Relaxed crystal structures

WMo3Se8 (P-6m2), relaxed in rev-vdW-DF2:
{"group": "P-6m2", "cell": {"a": 3.302, "c": 26.093}, "sites": [["W", "1a", 0, 0, 0], ["Mo", "1b", 0, 0, 0.5], ["Mo", "2h", "1/3", "2/3", 0.2503], ["Se", "2g", 0, 0, 0.186], ["Se", "2g", 0, 0, 0.3146], ["Se", "2h", "1/3", "2/3", 0.0646], ["Se", "2h", "1/3", "2/3", 0.4357]]}

ZnTiO3 (R-3), relaxed in rev-vdW-DF2:
{"group": "R-3", "cell": {"a": 5.094, "c": 13.919}, "sites": [["Zn", "6c", 0, 0, 0.1386], ["Ti", "6c", 0, 0, 0.3541], ["O", "18f", 0.016, 0.3705, 0.921]]}

Ba2CaO3 (P-3m1), relaxed in rev-vdW-DF2:
{"group": "P-3m1", "cell": {"a": 3.723, "c": 9.252}, "sites": [["Ba", "2d", "1/3", "2/3", 0.3205], ["Ca", "1a", 0, 0, 0], ["O", "1b", 0, 0, 0.5], ["O", "2d", "1/3", "2/3", 0.8583]]}

SnGeO4 (Cmmm), relaxed in rev-vdW-DF2:
{"group": "Cmmm", "cell": {"a": 6.477, "b": 6.591, "c": 3.075}, "sites": [["Sn", "2a", 0, 0, 0], ["Ge", "2c", 0.5, 0, 0.5], ["O", "4h", 0.2078, 0, 0.5], ["O", "4i", 0, 0.3167, 0]]}

SnO2 (P42/mnm), relaxed in rev-vdW-DF2:
{"group": "P4_2/mnm", "cell": {"a": 4.791, "c": 3.231}, "sites": [["Sn", "2a", 0, 0, 0], ["O", "4f", 0.3063, 0.3063, 0]]}

AgCuSe4 (P21/m), relaxed in rev-vdW-DF2:
{"group": "P2_1/m", "cell": {"a": 4.17, "b": 7.561, "c": 8.377, "beta": 93.24}, "sites": [["Ag", "2e", 0.4668, 0.25, 0.6585], ["Cu", "2a", 0, 0, 0], ["Se", "2e", 0.3366, 0.25, 0.9583], ["Se", "2e", 0.4204, 0.25, 0.3491], ["Se", "4f", 0.0531, 0.0013, 0.2846]]}

AgCuSe4 (P212121), relaxed in rev-vdW-DF2:
{"group": "P2_12_12_1", "cell": {"a": 4.098, "b": 12.303, "c": 10.765}, "sites": [["Ag", "4a", 0.9072, 0.5966, 0.0546], ["Cu", "4a", 0.1931, 0.3058, 0.0499], ["Se", "4a", -0.2429, 0.3872, 0.9334], ["Se", "4a", 0.0524, 0.418, 0.7239], ["Se", "4a", 0.0351, 0.6183, 0.7263], ["Se", "4a", 0.3493, 0.6698, 0.9062]]}

Ga2SiS (I-42d), relaxed in rev-vdW-DF2:
{"group": "I-42d", "cell": {"a": 5.568, "c": 11.328}, "sites": [["Ga", "8d", 0.2386, 0.25, 0.125], ["Si", "4a", 0, 0, 0], ["S", "4b", 0, 0, 0.5]]}
